Relaxed point defects in InZr4Te8 (R-3m)

Each is one defect in a periodic cell, named by the atoms that it adds and removes. Nearby atoms may have rearranged, and its site needn't be the most stable one. Unless it was free, the lattice is the bulk crystal's, which may come from another functional.

One In vacancy (In3Te32Zr16), relaxed in r2SCAN+rVV10:
51
Lattice="-7.9931 -4.6148 7.6702 0 9.2296 7.6702 -7.9931 4.6148 -7.6702" pbc="T T T"
Te -10.008 3.452 -5.654
Te -5.978 3.452 -5.654
Te -7.993 6.941 -5.654
Zr -3.997 2.307 -3.835
Te -7.993 4.615 -2.086
In -7.993 0 0
In -3.997 6.922 0
Te -11.976 2.315 2.048
Te -4.01 2.315 2.048
Te -7.993 9.214 2.048
Te -9.996 -1.174 2.072
Te -5.99 -1.174 2.072
Te -7.993 2.329 2.055
Te -14.008 5.774 2.072
Te -9.972 5.758 2.055
Te -6.014 5.758 2.055
Te -1.979 5.774 2.072
Te -12.004 9.244 2.072
Te -3.982 9.244 2.072
Zr -3.997 -2.307 3.835
Zr -14.007 1.143 3.775
Zr -1.979 1.143 3.775
Zr -9.993 1.151 3.835
Zr -5.993 1.151 3.835
Zr -11.993 4.615 3.835
Zr -7.993 4.615 3.835
Zr -3.993 4.615 3.835
Zr 0 4.615 3.835
Zr -9.993 8.079 3.835
Zr -5.993 8.079 3.835
Zr -7.993 11.559 3.775
Zr -7.993 -2.329 3.895
Zr -14.007 8.087 3.895
Zr -1.979 8.087 3.895
Te -12.004 -0.014 5.598
Te -7.993 0.015 5.622
Te -3.982 -0.014 5.598
Te -14.008 3.455 5.598
Te -9.972 3.472 5.615
Te -6.014 3.472 5.615
Te -1.979 3.455 5.598
Te -11.976 6.915 5.622
Te -7.993 6.9 5.615
Te -4.01 6.915 5.622
Te -9.996 10.403 5.598
Te -5.99 10.403 5.598
In -3.997 2.307 7.67
Te -7.993 4.615 9.756
Te -7.993 2.289 13.324
Te -10.008 5.778 13.324
Te -5.978 5.778 13.324

One Te vacancy (In4Te31Zr16), relaxed in r2SCAN+rVV10:
51
Lattice="-7.9931 -4.6148 7.6702 0 9.2296 7.6702 -7.9931 4.6148 -7.6702" pbc="T T T"
Te -7.99 6.945 -5.597
Te -9.95 3.352 -5.482
Zr -7.66 2.417 -3.892
Zr -7.985 9.225 -3.821
Te -7.991 4.576 -2.054
In -9.034 0.601 -0.997
In -0.057 0.019 -0.003
Te -6.165 -1.055 1.825
Te -9.996 -1.114 1.892
Te -8.03 2.291 1.892
Te -13.873 -1.094 1.965
Te -12.009 2.319 2
Te -3.972 2.317 2.033
Te -9.986 5.639 1.965
Te -1.959 5.746 2.058
Te -14.007 5.755 2.074
Te -6.008 5.771 2.066
Te -4.005 9.24 2.066
Te -11.875 9.248 2.188
Te -8.011 9.24 2.203
Zr -4.361 -2.097 3.582
Zr -6.089 1.231 3.741
Zr -11.899 -2.259 3.781
Zr -2.009 1.148 3.834
Zr -13.937 1.205 3.846
Zr -9.991 1.154 3.774
Zr -12.009 4.545 3.846
Zr -7.99 4.512 3.781
Zr -3.995 4.61 3.827
Zr -9.92 7.733 3.778
Zr -5.972 8.063 3.899
Te -8.01 0.01 5.543
Te -4.046 -0.05 5.54
Te -11.958 -0.007 5.593
Te -9.97 3.437 5.593
Te -6.015 3.464 5.593
Te -1.978 3.454 5.622
Te -11.956 6.94 5.616
Te -3.958 6.9 5.63
Te -14.008 3.473 5.668
Te -7.956 6.855 5.69
Te -5.918 10.385 5.69
In -11.963 2.292 7.682
In -4.042 2.347 7.667
Te -7.989 4.589 9.703
Zr -8.107 6.966 11.411
Zr -9.986 3.462 11.497
Zr -5.996 3.473 11.504
Te -5.976 5.836 13.21
Te -7.977 2.294 13.292
Te -10.003 5.784 13.263
